Relaxed structures: Hg0.5Cd0.5Te/Hg0.5Zn0.5Te on CdTe(001)

Each layer is strained to the substrate's lattice, and an alloy is one quasirandom cell.

A superlattice of the two layers (Cd12Hg24Te48Zn12), relaxed in r2SCAN:
96
Lattice="9.232 0 0 0 9.232 0 0 0 37.6555" pbc="T T T"
Cd 9.21 4.641 0.837
Hg 9.213 9.201 0.828
Cd 4.628 4.642 0.894
Cd 4.629 9.2 0.852
Te 2.29 4.632 2.464
Te 6.936 4.625 2.51
Te 2.301 9.209 2.454
Te 6.923 9.221 2.498
Hg 2.303 2.3 4.085
Hg 6.927 2.301 4.126
Hg 2.303 6.925 4.126
Cd 6.927 6.927 4.139
Te 0.011 2.304 5.748
Te 4.603 2.306 5.743
Te 0.001 6.926 5.763
Te 4.616 6.919 5.758
Hg 0.005 0.005 7.392
Hg 4.614 0.003 7.387
Hg 0.004 4.61 7.386
Cd 4.613 4.608 7.383
Te 6.926 0 9.027
Te 2.314 4.62 9.024
Te 6.918 4.614 9.023
Te 2.309 9.23 9.027
Hg 2.308 2.308 10.656
Cd 6.929 2.307 10.651
Cd 2.307 6.925 10.659
Cd 6.927 6.924 10.656
Te 4.625 2.299 12.285
Te 9.23 2.311 12.29
Te 0.002 6.922 12.292
Te 4.616 6.937 12.286
Hg 0.004 0.004 13.935
Cd 4.614 0.005 13.932
Cd 0.007 4.614 13.927
Cd 4.615 4.615 13.893
Te 2.327 4.6 15.537
Te 6.911 4.615 15.523
Te 2.314 0.021 15.579
Te 6.92 0.007 15.568
Hg 2.344 2.325 17.237
Hg 6.901 2.326 17.198
Hg 2.346 6.913 17.167
Cd 6.902 6.91 17.161
Te 9.218 2.412 18.818
Te -0.001 6.819 18.757
Te 4.63 6.936 18.843
Te 4.643 2.301 18.902
Zn 4.641 4.641 20.235
Zn 9.206 4.64 20.256
Zn 4.64 9.209 20.277
Hg 9.19 9.208 20.296
Te 2.315 4.618 21.583
Te 2.429 0.011 21.726
Te 6.917 4.721 21.675
Te 6.791 9.145 21.826
Zn 6.889 6.888 23.246
Hg 2.373 2.369 23.29
Hg 6.881 2.375 23.294
Hg 2.374 6.881 23.279
Te 9.12 6.919 24.693
Te 0.01 2.3 24.844
Te 4.753 6.793 24.84
Te 4.621 2.414 24.993
Zn 4.65 4.651 26.422
Hg 9.166 4.658 26.401
Hg 4.66 9.165 26.413
Hg 9.174 9.171 26.401
Te 2.409 4.745 27.848
Te 6.8 4.616 27.986
Te 2.299 9.12 27.979
Te 6.925 0.001 28.111
Zn 6.89 2.346 29.436
Hg 2.365 2.36 29.41
Zn 2.347 6.891 29.405
Zn 6.884 6.889 29.417
Te -0.001 6.793 30.727
Te 9.126 2.42 30.854
Te 4.615 6.921 30.865
Te 4.739 2.308 30.992
Zn 9.19 4.649 32.288
Zn 4.648 4.654 32.319
Zn 4.648 9.189 32.324
Hg 9.176 9.175 32.281
Te 2.298 4.623 33.622
Te 2.4 0.001 33.715
Te 6.926 4.747 33.755
Te 6.815 9.116 33.856
Hg 2.331 2.349 35.289
Hg 6.907 2.354 35.294
Hg 2.327 6.896 35.312
Zn 6.902 6.9 35.334
Te 9.126 6.913 36.805
Te 0.005 2.312 36.897
Te 4.719 6.902 36.859
Te 4.613 2.32 36.951
